Relaxed structures from a DFT study of a regular Si-Si bond near the interface of Si4O5N2 on Si(001)

They can include metastable forms and reference structures, such as a clean host or a free molecule. Learned potentials proposed many of the starting structures, and made any amorphous part.

A reaction's end (ClH7N22O54Si154), relaxed in r2SCAN:
238
Lattice="11.5491 0 0 0 11.5491 0 -0.5436 -0.5228 28.8671" pbc="T T T"
O 10.91 7.297 0.167
O 0.399 11.35 0.294
O 3.308 11.325 0.32
Si 10.304 11.417 0.494
Si 2.199 3.556 0.646
Si 9.297 3.845 0.573
O 5.152 6.024 0.586
Si 4.575 7.535 0.647
Si 4.951 11.254 0.619
Si 5.202 3.283 0.821
Si 9.465 7.449 1.005
Si 2.276 7.587 1.007
Si 1.849 11.35 1.114
Si 9.565 1.788 1.806
O 5.561 8.071 1.831
Si 5.475 5.236 2.03
Si 1.795 5.524 2.011
Si 9.555 9.581 1.957
Si 5.493 1.456 2.128
Si 1.842 1.826 2.224
Si 9.376 5.517 2.229
Si 5.54 9.662 2.278
Si 1.824 9.421 2.371
Si 7.59 1.719 3.256
Si 11.359 1.857 3.403
Si 7.389 5.605 3.415
Si 11.408 5.558 3.417
Si 7.621 9.652 3.384
Si 3.652 5.558 3.495
Si 11.345 9.453 3.505
Si 3.703 1.723 3.621
Si 3.696 9.564 3.73
Si 7.503 3.648 4.726
Si 7.503 7.609 4.699
Si 7.59 -0.067 4.811
Si 11.388 3.703 4.847
Si 11.363 7.496 4.802
Si 11.372 11.446 4.773
Si 3.708 3.685 4.905
Si 3.705 7.51 4.863
Si 3.651 11.446 5.042
Si 9.426 3.702 6.148
Si 9.416 7.53 6.126
Si 9.487 -0.108 6.181
Si 1.756 3.682 6.225
Si 5.653 3.669 6.208
Si 1.744 7.531 6.176
Si 5.647 7.552 6.176
Si 1.677 11.432 6.242
Si 5.667 11.425 6.214
Si 5.661 5.623 7.544
Si 9.431 5.627 7.529
Si 1.72 9.472 7.523
Si 5.628 9.478 7.54
Si 9.456 9.476 7.497
Si 1.737 1.779 7.598
Si 5.64 1.765 7.588
Si 9.472 1.796 7.551
Si 1.757 5.626 7.568
Si 3.69 1.752 8.91
Si 7.562 1.764 8.926
Si 11.379 1.779 8.942
Si 3.71 5.629 8.906
Si 7.549 5.626 8.939
Si 11.367 5.629 8.915
Si 3.66 9.494 8.858
Si 7.551 9.484 8.895
Si 11.369 9.483 8.891
Si 3.676 7.595 10.241
Si -0.158 -0.16 10.293
Si 3.674 -0.17 10.27
Si 7.556 -0.159 10.292
Si -0.159 3.692 10.281
Si 3.697 3.674 10.253
Si 7.546 3.68 10.269
Si -0.162 7.586 10.261
Si 7.552 7.578 10.269
Si 5.599 -0.133 11.622
Si 9.462 3.637 11.614
Si 1.782 3.656 11.628
Si 5.616 3.678 11.614
Si 1.762 7.56 11.638
Si 9.48 7.598 11.625
Si 5.602 7.659 11.592
Si 1.775 -0.169 11.672
Si 9.479 -0.174 11.668
Si 9.514 5.607 12.84
Si 5.562 5.687 12.828
Si 1.752 5.591 12.948
Si 9.448 1.738 13.035
Si 5.574 1.761 13.015
Si 1.753 1.752 13.052
Si 1.812 9.463 13.062
Si 9.498 9.481 13.078
Si 5.689 9.555 13.05
Si 7.54 5.751 14.021
Si -0.193 5.443 14.273
Si 3.7 5.654 14.275
Si -0.188 1.663 14.416
Si 7.494 1.716 14.378
Si 3.676 1.833 14.437
Si -0.112 9.376 14.435
Si 3.778 9.556 14.423
Si 7.598 9.628 14.504
Si 7.32 3.847 15.284
Si 7.604 7.535 15.545
Si -0.032 7.332 15.615
Si 4.04 7.559 15.65
Si -0.174 -0.262 15.816
Si 3.741 -0.08 15.824
Si 11.239 3.558 15.791
Si 3.587 3.824 15.767
Si 7.63 -0.019 16.063
H 2.723 7.615 16.469
Si 9.057 3.848 16.746
Si 5.617 4.442 16.797
Si 9.528 7.068 16.773
Si 5.889 6.774 16.922
H 1.733 1.626 17.036
Si 1.746 0.131 17.054
Si 1.599 4.239 17.064
Si 5.582 -0.038 17.322
Si 1.585 6.668 17.272
N 9.313 5.41 17.418
Si 9.687 -0.047 17.486
O 8.307 2.743 17.779
O 5.343 10.12 18.223
O 6.056 3.957 18.338
O 1.21 7.873 18.326
N 5.643 1.352 18.434
O 6.419 7 18.447
N 9.731 7.631 18.418
O 10.249 1.108 18.544
O 1.798 3.51 18.517
O 9.465 10.232 18.473
Si 6.904 2.598 18.608
Cl 3.461 6.014 18.579
Si 9.696 6.005 18.956
Si 1.823 -0.058 19.412
Si 9.372 8.934 19.434
O 11.151 5.49 19.465
N 3.546 -0.079 19.628
O 3.349 8.74 19.582
Si 4.404 9.965 19.569
Si 4.523 1.343 19.796
Si 1.761 8.395 19.766
Si 7.155 7.06 19.886
N 1.015 1.441 20.034
N 7.792 8.667 20.045
Si 10.837 1.305 20.066
O 7.405 2.319 20.113
Si 1.875 3.004 20.05
N 8.49 5.911 20.138
N 1.153 10.013 20.12
N 3.456 2.535 20.573
O 7.532 -0.299 20.817
Si 0.443 5.712 20.845
O 1.328 7.132 20.775
O 10.355 9.014 20.778
O 5.392 9.706 20.823
O 10.521 -0.014 20.94
O 10.126 2.507 20.9
H 6.115 6.812 20.886
O 1.309 4.293 20.967
Si 6.996 9.746 21.087
Si 7.035 1.191 21.242
Si -0.154 10.207 21.22
N 5.355 1.186 21.347
Si 9.005 5.639 21.748
N 10.737 5.854 22.047
H 2.893 0.531 22.098
Si 3.864 1.627 22.078
O 8.605 4.154 22.249
Si 9.239 2.672 22.274
O 7.983 1.652 22.468
O 8.085 6.699 22.559
O 7.296 9.278 22.624
O 0.477 10.4 22.712
Si 7.218 7.818 23.326
O 5.632 7.423 23.37
O 10.175 2.44 23.562
O 3.937 2.061 23.652
Si 10.954 6.16 23.73
H 1.24 4.714 23.753
O 10.8 7.746 24.078
Si 0.992 10.908 24.189
H 7.071 4.385 24.337
N 0.857 5.461 24.318
O 3.219 8.098 24.338
O 2.507 -0.06 24.372
O 9.639 5.537 24.469
O 0.061 0.578 24.682
Si 4.698 7.515 24.688
Si 3.575 1.048 24.916
N 7.829 7.751 24.927
Si 10.475 1.684 24.955
N 0.872 9.494 25.14
N 7.103 4.956 25.171
Si 8.377 6.089 25.326
Si 10.9 8.761 25.347
O 4.91 0.278 25.417
O 4.591 6.032 25.378
O 9.783 9.924 25.424
Si 2.192 8.511 25.547
O 9.192 0.933 25.602
N 5.372 8.624 25.82
O 10.965 2.816 25.985
Si 1.348 5.557 25.971
Si 7.053 8.835 26.038
N 7.267 10.557 26.021
O 3.025 1.957 26.137
Si 5.727 5.15 26.167
O 1.805 7.086 26.219
Si 8.893 11.023 26.238
O 2.476 4.478 26.401
Si 5.928 -0.075 26.649
O 10.87 7.926 26.727
O 2.956 9.389 26.657
N 5.096 3.676 26.792
Si 3.402 3.292 27.014
N 0.005 5.269 27.018
N 8.865 6.16 26.951
Si 4.451 9.108 27.171
O 6.49 1.303 27.296
Si -0.397 3.632 27.358
O 6.288 6.039 27.417
Si 10.454 6.52 27.43
O 7.447 8.387 27.557
O 9.226 11.014 27.83
Si 6.083 2.757 27.922
N 5.099 10.545 27.878
Si 7.619 6.801 27.952
O 0.73 2.834 28.187
O 4.374 7.894 28.218
O 9.905 3.618 28.353
O 7.441 3.447 28.465
H 1.21 7.313 28.522
N 3.195 2.986 28.729

A reaction's end (ClH7N22O54Si154), relaxed in r2SCAN:
238
Lattice="11.5491 0 0 0 11.5491 0 -0.5436 -0.5228 28.8671" pbc="T T T"
O 10.912 7.29 0.152
O 0.401 11.346 0.303
O 3.309 11.321 0.332
Si 10.306 11.414 0.501
Si 9.304 3.839 0.566
O 5.149 6.022 0.593
Si 4.952 11.25 0.635
Si 2.203 3.555 0.654
Si 4.57 7.533 0.656
Si 5.204 3.282 0.824
Si 9.471 7.442 1
Si 2.271 7.584 1.019
Si 1.85 11.348 1.125
Si 9.565 1.786 1.811
O 5.552 8.067 1.843
Si 5.475 5.234 2.037
Si 1.796 5.521 2.023
Si 9.556 9.573 1.958
Si 5.491 1.457 2.137
Si 1.841 1.825 2.233
Si 9.383 5.511 2.227
Si 5.536 9.658 2.292
Si 1.821 9.419 2.382
Si 7.588 1.717 3.264
Si 11.356 1.856 3.411
Si 7.394 5.601 3.415
Si 11.406 5.554 3.428
Si 7.621 9.647 3.39
Si 3.652 5.556 3.506
Si 11.34 9.451 3.514
Si 3.7 1.722 3.631
Si 3.691 9.562 3.743
Si 7.499 3.646 4.734
Si 7.501 7.605 4.705
Si 7.586 -0.071 4.818
Si 11.357 7.494 4.812
Si 11.364 11.444 4.782
Si 3.701 3.683 4.916
Si 11.38 3.699 4.86
Si 3.7 7.508 4.875
Si 3.643 11.445 5.053
Si 9.409 7.528 6.137
Si 9.479 -0.11 6.193
Si 1.747 3.679 6.237
Si 5.646 3.669 6.215
Si 9.416 3.697 6.163
Si 1.736 7.53 6.187
Si 5.643 7.552 6.184
Si 5.66 11.423 6.221
Si 1.668 11.432 6.253
Si 9.42 5.626 7.541
Si 1.71 9.472 7.535
Si 9.446 9.475 7.51
Si 1.725 1.778 7.613
Si 5.628 1.763 7.593
Si 9.456 1.79 7.571
Si 1.746 5.625 7.578
Si 5.651 5.623 7.551
Si 5.619 9.478 7.551
Si 3.682 1.751 8.92
Si 7.538 1.757 8.944
Si 3.7 5.631 8.914
Si 7.535 5.627 8.949
Si 11.355 5.629 8.926
Si 3.65 9.493 8.869
Si 7.54 9.487 8.909
Si 11.358 9.482 8.904
Si 11.366 1.778 8.959
Si -0.173 -0.164 10.312
Si 3.661 -0.171 10.283
Si 7.526 -0.162 10.32
Si -0.174 3.694 10.295
Si 3.688 3.676 10.259
Si 7.523 3.68 10.276
Si -0.173 7.584 10.272
Si 3.662 7.594 10.253
Si 7.533 7.58 10.28
Si 9.438 3.644 11.618
Si 1.774 3.659 11.633
Si 5.599 3.684 11.63
Si 9.464 7.605 11.629
Si 5.585 7.659 11.609
Si 1.765 -0.172 11.686
Si 5.566 -0.163 11.662
Si 9.457 -0.157 11.683
Si 1.749 7.559 11.653
Si 9.481 5.613 12.844
Si 5.539 5.694 12.848
Si 5.565 1.756 13.017
Si 1.757 5.586 12.961
Si 1.749 1.756 13.056
Si 9.444 1.76 13.056
Si 1.805 9.461 13.079
Si 5.617 9.521 13.111
Si 9.45 9.492 13.076
Si 7.516 5.773 14.045
Si -0.212 5.437 14.248
Si 3.695 5.673 14.309
Si -0.18 1.712 14.437
Si 7.481 1.722 14.384
Si 3.675 1.811 14.437
Si -0.15 9.418 14.399
Si 3.715 9.456 14.528
Si 7.558 9.622 14.516
Si 7.325 3.857 15.289
Si -0.122 7.361 15.529
Si 7.53 7.547 15.595
Si 3.61 3.807 15.746
Si -0.179 -0.233 15.803
Si 3.738 -0.103 15.817
Si -0.267 3.612 15.836
Si 3.736 7.471 15.876
Si 7.625 -0.019 16.06
Si 9.062 3.856 16.752
Si 5.618 4.445 16.802
Si 9.489 7.079 16.774
Si 1.687 6.876 16.931
Si 1.75 0.166 17.026
Si 5.782 6.799 16.956
H 1.735 1.664 17.05
Si 1.7 4.367 17.064
Si 5.583 -0.05 17.312
N 9.278 5.425 17.415
Si 9.691 -0.038 17.471
O 8.298 2.759 17.786
O 1.377 7.841 18.233
O 5.358 10.102 18.21
N 5.653 1.333 18.437
O 6.026 3.945 18.351
N 9.78 7.628 18.412
O 10.239 1.119 18.535
O 1.98 3.691 18.547
O 6.281 6.974 18.515
O 9.515 10.229 18.451
Si 6.897 2.599 18.613
Si 9.691 6.004 18.95
Si 1.841 -0.073 19.361
Si 9.405 8.936 19.414
O 11.121 5.429 19.457
N 3.558 -0.115 19.622
O 3.421 8.655 19.576
Si 4.433 9.927 19.559
Si 1.812 8.36 19.695
Si 4.543 1.299 19.794
Si 7.141 7.089 19.89
Si 10.858 1.307 20.042
N 1.039 1.467 19.955
Si 1.894 3.019 20.023
N 7.812 8.69 19.991
O 7.392 2.331 20.121
N 8.478 5.937 20.131
N 1.19 9.976 20.063
N 3.471 2.512 20.575
O 1.356 7.084 20.678
O 7.562 -0.287 20.806
Si 0.435 5.69 20.813
O 10.38 9.009 20.763
O 5.425 9.713 20.816
O 10.601 -0.024 20.912
O 10.141 2.487 20.897
O 1.311 4.277 20.963
H 6.16 6.929 20.953
Si 7.033 9.752 21.065
Si 7.048 1.193 21.246
H 4.251 3.966 21.193
Si -0.1 10.179 21.189
N 5.363 1.158 21.349
Si 9.01 5.65 21.736
Cl 4.699 4.924 22.001
N 10.749 5.873 22.028
H 2.892 0.482 22.08
Si 3.874 1.566 22.096
O 8.636 4.158 22.227
Si 9.256 2.672 22.272
O 7.994 1.658 22.468
O 8.1 6.691 22.578
O 7.349 9.277 22.595
O 0.541 10.362 22.677
Si 7.241 7.831 23.325
O 5.648 7.475 23.378
O 10.184 2.438 23.561
O 3.942 2.006 23.658
H 1.524 5.114 23.657
Si 10.962 6.173 23.718
O 10.766 7.767 24.036
Si 1.006 10.876 24.173
H 7.027 4.444 24.286
N 0.858 5.481 24.326
O 2.514 -0.088 24.385
O 3.222 8.091 24.35
O 9.665 5.539 24.478
O 0.055 0.544 24.633
Si 4.708 7.524 24.695
Si 3.575 1.02 24.938
Si 10.491 1.665 24.942
N 7.842 7.757 24.93
N 0.873 9.468 25.132
N 7.107 4.956 25.155
Si 8.384 6.086 25.316
Si 10.893 8.749 25.327
O 4.912 0.257 25.44
O 4.603 6.034 25.369
O 9.789 9.92 25.433
O 9.206 0.924 25.597
Si 2.197 8.499 25.565
N 5.377 8.624 25.836
O 11.003 2.775 25.984
Si 1.356 5.557 25.978
Si 7.06 8.831 26.047
N 7.274 10.553 26.034
O 3.028 1.946 26.146
Si 5.733 5.146 26.158
Si 8.902 11.02 26.244
O 1.844 7.076 26.261
O 2.483 4.474 26.402
Si 5.937 -0.083 26.668
O 10.875 7.892 26.693
O 2.96 9.397 26.662
N 5.1 3.671 26.789
N 8.859 6.143 26.946
Si 3.406 3.287 27.015
N 0.001 5.251 26.997
Si 4.452 9.108 27.184
O 6.496 1.299 27.306
Si -0.39 3.611 27.346
O 6.287 6.029 27.417
Si 10.45 6.5 27.416
O 7.455 8.376 27.563
O 9.233 11.017 27.836
Si 6.085 2.757 27.925
N 5.106 10.54 27.896
Si 7.62 6.787 27.951
O 0.732 2.832 28.198
O 4.369 7.893 28.229
O 9.9 3.596 28.328
O 7.439 3.45 28.473
H 1.2 7.309 28.535
N 3.197 2.986 28.732

A reaction's end (ClH7N22O54Si154), relaxed in r2SCAN:
238
Lattice="11.5491 0 0 0 11.5491 0 -0.5436 -0.5228 28.8671" pbc="T T T"
O 10.915 7.296 0.164
O 0.403 11.341 0.295
O 3.313 11.317 0.322
Si 10.308 11.413 0.494
Si 2.204 3.552 0.643
Si 9.303 3.842 0.575
O 5.161 6.02 0.587
Si 4.58 7.529 0.649
Si 4.955 11.249 0.623
Si 5.209 3.282 0.82
Si 9.47 7.443 1.003
Si 2.28 7.58 1.008
Si 1.853 11.343 1.115
Si 9.568 1.782 1.807
O 5.563 8.066 1.834
Si 5.479 5.231 2.033
Si 1.796 5.516 2.011
Si 9.557 9.574 1.957
Si 5.495 1.454 2.128
Si 1.844 1.82 2.223
Si 9.378 5.512 2.231
Si 5.542 9.657 2.283
Si 1.826 9.414 2.373
Si 7.592 1.711 3.259
Si 11.361 1.849 3.405
Si 11.409 5.548 3.419
Si 7.392 5.598 3.418
Si 7.623 9.643 3.387
Si 3.652 5.549 3.496
Si 11.346 9.444 3.507
Si 3.704 1.715 3.622
Si 3.697 9.556 3.734
Si 7.504 3.639 4.729
Si 7.504 7.6 4.702
Si 7.59 -0.076 4.815
Si 11.364 7.486 4.803
Si 11.372 11.437 4.776
Si 3.707 3.675 4.908
Si 11.387 3.693 4.851
Si 3.705 7.499 4.864
Si 3.651 11.438 5.045
Si 9.416 7.516 6.128
Si 1.754 3.671 6.229
Si 5.652 3.658 6.21
Si 9.424 3.689 6.154
Si 1.743 7.519 6.178
Si 5.645 7.539 6.177
Si 1.677 11.422 6.246
Si 5.667 11.414 6.219
Si 9.486 11.429 6.187
Si 5.658 5.611 7.548
Si 9.429 5.615 7.535
Si 1.719 9.459 7.525
Si 5.624 9.462 7.541
Si 9.455 9.46 7.499
Si 1.735 1.768 7.604
Si 5.639 1.755 7.592
Si 9.466 1.783 7.559
Si 1.754 5.614 7.572
Si 3.69 1.739 8.915
Si 7.555 1.75 8.939
Si 11.375 1.767 8.947
Si 3.707 5.617 8.911
Si 7.545 5.612 8.945
Si 11.364 5.617 8.921
Si 3.658 9.476 8.861
Si 7.547 9.459 8.894
Si 11.368 9.466 8.893
Si 3.672 7.58 10.25
Si -0.163 -0.177 10.293
Si 3.673 -0.187 10.27
Si 7.543 -0.187 10.288
Si -0.162 3.679 10.287
Si 3.697 3.661 10.258
Si 7.541 3.671 10.281
Si -0.162 7.571 10.268
Si 7.545 7.559 10.281
Si 5.593 -0.175 11.629
Si 1.781 3.641 11.631
Si 9.461 3.632 11.624
Si 5.61 3.672 11.628
Si 5.593 7.639 11.609
Si 9.479 7.582 11.632
Si 1.773 -0.192 11.666
Si 9.465 -0.199 11.656
Si 1.759 7.542 11.652
Si 9.518 5.599 12.864
Si 5.543 5.677 12.859
Si 1.755 1.728 13.043
Si 5.585 1.73 12.996
Si 9.428 1.711 13.016
Si 1.763 5.567 12.963
Si 1.809 9.45 13.068
Si 5.655 9.525 13.082
Si 9.477 9.468 13.079
Si 7.536 5.76 14.033
Si -0.175 5.432 14.293
Si 3.687 5.659 14.322
Si -0.206 1.608 14.378
Si 7.489 1.706 14.38
Si 3.696 1.773 14.409
Si -0.126 9.359 14.422
Si 3.745 9.485 14.47
Si 7.581 9.617 14.511
Si 7.323 3.846 15.276
Si -0.015 7.335 15.628
Si 7.589 7.535 15.571
Si 11.194 3.489 15.743
Si 3.662 3.748 15.726
Si -0.178 -0.287 15.817
Si 3.742 -0.116 15.826
Si 3.834 7.53 15.805
Si 7.626 -0.023 16.069
Si 9.048 3.851 16.747
Si 5.637 4.455 16.802
Si 9.536 7.08 16.773
Si 5.834 6.805 16.919
H 1.718 1.634 16.968
Si 1.639 3.876 16.953
H 1.366 5.438 16.954
Si 1.745 0.128 17.051
Si 1.911 7.117 17.088
Si 5.58 -0.036 17.333
N 9.311 5.414 17.404
Si 9.688 -0.045 17.488
O 8.309 2.748 17.784
O 1.325 8.161 18.213
O 6.062 3.971 18.347
O 5.348 10.134 18.254
N 5.644 1.366 18.435
N 9.751 7.632 18.424
O 10.259 1.112 18.545
O 1.818 3.487 18.513
O 6.365 6.998 18.46
O 9.469 10.235 18.475
Si 6.906 2.607 18.613
Cl 3.274 6.033 18.566
Si 9.689 6.001 18.946
Si 1.826 -0.016 19.423
O 11.132 5.458 19.445
Si 9.378 8.937 19.436
N 3.549 -0.053 19.636
Si 4.419 9.994 19.608
Si 1.773 8.477 19.745
O 3.379 8.762 19.68
Si 4.531 1.364 19.801
Si 7.139 7.069 19.88
N 1.013 1.47 20.048
N 7.792 8.674 20.038
Si 10.834 1.325 20.07
O 7.411 2.33 20.115
Si 1.882 3.02 20.064
N 8.479 5.918 20.128
N 1.155 10.072 20.141
N 3.463 2.554 20.585
O 1.277 7.181 20.668
O 7.558 -0.282 20.824
Si 0.436 5.737 20.8
O 10.357 9.042 20.78
O 10.124 2.532 20.897
O 1.327 4.332 20.944
H 6.118 6.831 20.901
O 5.415 9.751 20.858
O 10.515 0.016 20.957
Si 7.021 9.762 21.094
Si 7.046 1.204 21.247
Si -0.159 10.237 21.232
N 5.365 1.203 21.349
Si 9.011 5.655 21.735
N 10.748 5.876 22.026
H 2.903 0.545 22.102
Si 3.876 1.639 22.087
Si 9.245 2.69 22.277
O 8.617 4.173 22.251
O 7.986 1.674 22.474
O 8.098 6.713 22.553
O 7.33 9.291 22.627
O 0.466 10.414 22.726
Si 7.235 7.83 23.326
O 5.647 7.444 23.367
O 10.185 2.446 23.56
O 3.95 2.065 23.66
H 1.263 4.738 23.734
Si 10.966 6.171 23.715
O 10.812 7.757 24.069
Si 0.996 10.916 24.199
H 7.079 4.393 24.325
N 0.865 5.469 24.309
O 3.229 8.102 24.338
O 2.513 -0.054 24.372
O 9.653 5.548 24.458
O 0.069 0.589 24.697
Si 4.71 7.521 24.685
Si 3.583 1.048 24.921
N 7.841 7.754 24.927
Si 10.476 1.69 24.957
N 0.881 9.498 25.145
N 7.115 4.957 25.163
Si 8.389 6.091 25.319
Si 10.908 8.765 25.343
O 4.914 0.273 25.422
O 4.604 6.032 25.365
O 9.792 9.929 25.422
Si 2.201 8.514 25.547
O 9.193 0.935 25.597
N 5.382 8.621 25.824
O 10.958 2.822 25.989
Si 1.355 5.559 25.964
Si 7.062 8.834 26.041
N 7.274 10.555 26.024
O 3.032 1.956 26.141
Si 5.737 5.149 26.159
O 1.813 7.087 26.216
Si 8.9 11.024 26.237
O 2.484 4.479 26.393
Si 5.934 -0.078 26.652
O 10.875 7.925 26.721
O 2.966 9.389 26.659
N 5.104 3.677 26.788
N 8.874 6.155 26.945
Si 3.409 3.295 27.013
N 0.014 5.271 27.013
Si 4.459 9.104 27.175
O 6.494 1.301 27.297
Si -0.391 3.636 27.36
O 6.296 6.037 27.411
Si 10.461 6.52 27.426
O 7.458 8.383 27.558
O 9.234 11.017 27.828
Si 6.09 2.758 27.919
Si 7.628 6.795 27.948
N 5.107 10.54 27.882
O 0.74 2.833 28.179
O 4.378 7.888 28.22
O 9.921 3.625 28.367
O 7.454 3.443 28.457
H 1.216 7.307 28.522
N 3.202 2.989 28.728

A reaction's end (ClH7N22O54Si154), relaxed in HSE06:
238
Lattice="11.5491 0 0 0 11.5491 0 -0.5436 -0.5228 28.8671" pbc="T T T"
O 10.914 7.282 0.149
O 0.395 11.35 0.329
O 3.304 11.319 0.35
Si 10.303 11.416 0.523
Si 9.305 3.829 0.568
O 5.149 6.032 0.614
Si 4.944 11.25 0.642
Si 2.201 3.564 0.662
Si 4.57 7.54 0.68
Si 5.186 3.292 0.828
Si 9.478 7.441 0.996
Si 2.272 7.583 1.045
Si 1.846 11.35 1.141
Si 9.568 1.787 1.829
O 5.55 8.073 1.865
Si 5.469 5.238 2.05
Si 1.801 5.52 2.045
Si 9.559 9.57 1.97
Si 5.484 1.464 2.139
Si 1.845 1.831 2.242
Si 9.387 5.51 2.225
Si 5.534 9.664 2.305
Si 1.819 9.422 2.398
Si 7.585 1.719 3.268
Si 11.36 1.859 3.422
Si 7.398 5.599 3.419
Si 11.405 5.553 3.437
Si 7.622 9.647 3.396
Si 3.653 5.56 3.523
Si 11.338 9.451 3.528
Si 3.702 1.725 3.64
Si 3.69 9.567 3.755
Si 7.5 3.646 4.738
Si 7.503 7.605 4.707
Si 7.586 -0.068 4.821
Si 11.357 7.492 4.82
Si 11.365 11.447 4.789
Si 3.704 3.684 4.926
Si 11.38 3.701 4.869
Si 3.7 7.513 4.885
Si 3.644 11.45 5.062
Si 9.408 7.528 6.141
Si 9.479 -0.107 6.196
Si 1.749 3.681 6.243
Si 5.65 3.67 6.221
Si 9.415 3.697 6.168
Si 1.736 7.531 6.192
Si 5.646 7.553 6.188
Si 5.663 11.424 6.224
Si 1.667 11.434 6.258
Si 9.42 5.626 7.543
Si 1.71 9.473 7.536
Si 9.446 9.477 7.509
Si 1.725 1.779 7.616
Si 5.631 1.764 7.596
Si 9.456 1.791 7.574
Si 1.747 5.626 7.582
Si 5.652 5.625 7.554
Si 5.622 9.48 7.552
Si 3.683 1.751 8.919
Si 7.54 1.757 8.945
Si 3.702 5.632 8.915
Si 11.355 5.63 8.926
Si 3.651 9.495 8.868
Si 7.542 9.489 8.909
Si 11.358 9.485 8.902
Si 11.366 1.778 8.96
Si 7.536 5.629 8.95
Si 3.662 7.597 10.25
Si -0.173 -0.163 10.31
Si 3.662 -0.17 10.281
Si 7.527 -0.162 10.319
Si -0.173 3.696 10.293
Si 3.689 3.676 10.255
Si 7.525 3.681 10.274
Si -0.172 7.587 10.269
Si 7.535 7.582 10.278
Si 9.439 3.645 11.613
Si 1.775 3.66 11.628
Si 5.601 3.682 11.623
Si 1.749 7.561 11.648
Si 9.465 7.608 11.625
Si 5.585 7.661 11.603
Si 1.766 -0.172 11.683
Si 5.568 -0.163 11.658
Si 9.459 -0.156 11.681
Si 9.484 5.615 12.834
Si 5.539 5.694 12.835
Si 1.75 1.758 13.049
Si 5.566 1.757 13.01
Si 9.445 1.762 13.049
Si 1.759 5.589 12.953
Si 1.804 9.461 13.075
Si 5.618 9.521 13.106
Si 9.45 9.494 13.072
Si 7.516 5.775 14.027
Si -0.21 5.441 14.239
Si 3.698 5.672 14.295
Si -0.18 1.717 14.428
Si 7.482 1.723 14.375
Si 3.676 1.811 14.427
Si -0.151 9.42 14.395
Si 3.714 9.454 14.519
Si 7.557 9.624 14.51
Si 7.328 3.861 15.272
Si -0.121 7.361 15.524
Si 7.532 7.542 15.576
Si 3.611 3.809 15.73
Si -0.183 -0.226 15.793
Si 3.733 -0.103 15.804
Si -0.268 3.619 15.823
Si 3.744 7.465 15.861
Si 7.62 -0.015 16.051
Si 9.06 3.861 16.741
Si 5.62 4.447 16.781
Si 9.485 7.072 16.763
Si 5.789 6.797 16.943
Si 1.696 6.869 16.914
Si 1.747 0.182 17.01
H 1.733 1.682 17.015
Si 1.702 4.366 17.047
Si 5.572 -0.043 17.303
N 9.28 5.425 17.413
Si 9.685 -0.034 17.462
O 8.287 2.755 17.758
O 1.402 7.828 18.221
O 5.349 10.114 18.201
O 6.021 3.941 18.325
N 5.639 1.34 18.42
N 9.763 7.632 18.395
O 9.505 10.228 18.429
O 10.229 1.114 18.532
O 1.974 3.693 18.53
O 6.296 6.98 18.497
Si 6.889 2.596 18.59
Si 9.686 6.014 18.945
Si 1.838 -0.066 19.344
Si 9.4 8.943 19.399
O 11.114 5.448 19.457
N 3.553 -0.106 19.607
O 3.425 8.665 19.573
Si 4.429 9.94 19.551
Si 1.819 8.361 19.681
Si 4.534 1.309 19.779
N 1.033 1.471 19.935
Si 7.145 7.1 19.878
Si 10.856 1.303 20.035
Si 1.885 3.024 20.006
N 7.812 8.701 19.987
N 1.194 9.978 20.04
O 7.388 2.323 20.094
N 8.48 5.953 20.13
N 3.458 2.513 20.563
O 1.357 7.092 20.667
O 10.388 9.014 20.736
O 7.556 -0.283 20.819
Si 0.433 5.703 20.807
O 5.423 9.725 20.804
O 10.614 -0.029 20.902
O 10.139 2.47 20.905
O 1.3 4.284 20.942
H 6.156 6.936 20.935
Si 7.027 9.757 21.062
Si 7.039 1.202 21.23
H 4.205 4.02 21.19
Si -0.09 10.176 21.172
N 5.355 1.171 21.327
Si 9.013 5.663 21.733
Cl 4.609 4.994 21.982
N 10.751 5.892 22.027
H 2.89 0.479 22.065
Si 3.867 1.567 22.078
O 8.653 4.165 22.212
Si 9.249 2.673 22.27
O 7.971 1.68 22.453
O 8.089 6.691 22.576
O 7.334 9.272 22.588
O 0.552 10.351 22.66
Si 7.23 7.831 23.323
O 5.638 7.48 23.386
O 3.943 1.998 23.64
O 10.153 2.429 23.573
H 1.509 5.112 23.656
Si 10.955 6.182 23.719
O 10.761 7.771 24.051
Si 1.004 10.871 24.158
H 7.03 4.438 24.304
N 0.847 5.481 24.325
O 2.502 -0.073 24.375
O 3.223 8.086 24.361
O 9.654 5.55 24.467
O 0.037 0.528 24.607
Si 4.709 7.526 24.708
Si 3.575 1.024 24.926
Si 10.485 1.651 24.944
N 7.827 7.761 24.928
N 0.876 9.467 25.125
N 7.109 4.961 25.164
Si 8.379 6.097 25.312
Si 10.897 8.749 25.34
O 4.901 0.25 25.437
O 4.614 6.039 25.382
O 9.785 9.908 25.471
O 9.212 0.91 25.618
Si 2.193 8.492 25.569
N 5.371 8.626 25.849
O 11.017 2.751 25.987
Si 1.346 5.551 25.974
N 7.268 10.555 26.049
O 3.043 1.957 26.132
Si 7.053 8.834 26.052
Si 5.74 5.151 26.171
O 1.835 7.067 26.257
Si 8.898 11.014 26.27
O 2.476 4.472 26.396
Si 5.92 -0.085 26.67
O 10.895 7.887 26.7
O 2.952 9.38 26.672
N 5.1 3.681 26.8
N 8.864 6.158 26.937
Si 3.405 3.294 27.012
N -0.008 5.239 26.992
Si 4.444 9.105 27.197
O 6.466 1.3 27.309
Si -0.399 3.6 27.345
O 6.299 6.027 27.43
Si 10.454 6.498 27.415
O 7.453 8.377 27.563
Si 6.07 2.755 27.934
Si 7.63 6.793 27.948
N 5.092 10.541 27.902
O 9.222 11.015 27.862
O 0.712 2.843 28.224
O 9.876 3.579 28.304
O 4.365 7.904 28.256
O 7.424 3.425 28.503
H 1.207 7.29 28.556
N 3.187 2.995 28.729
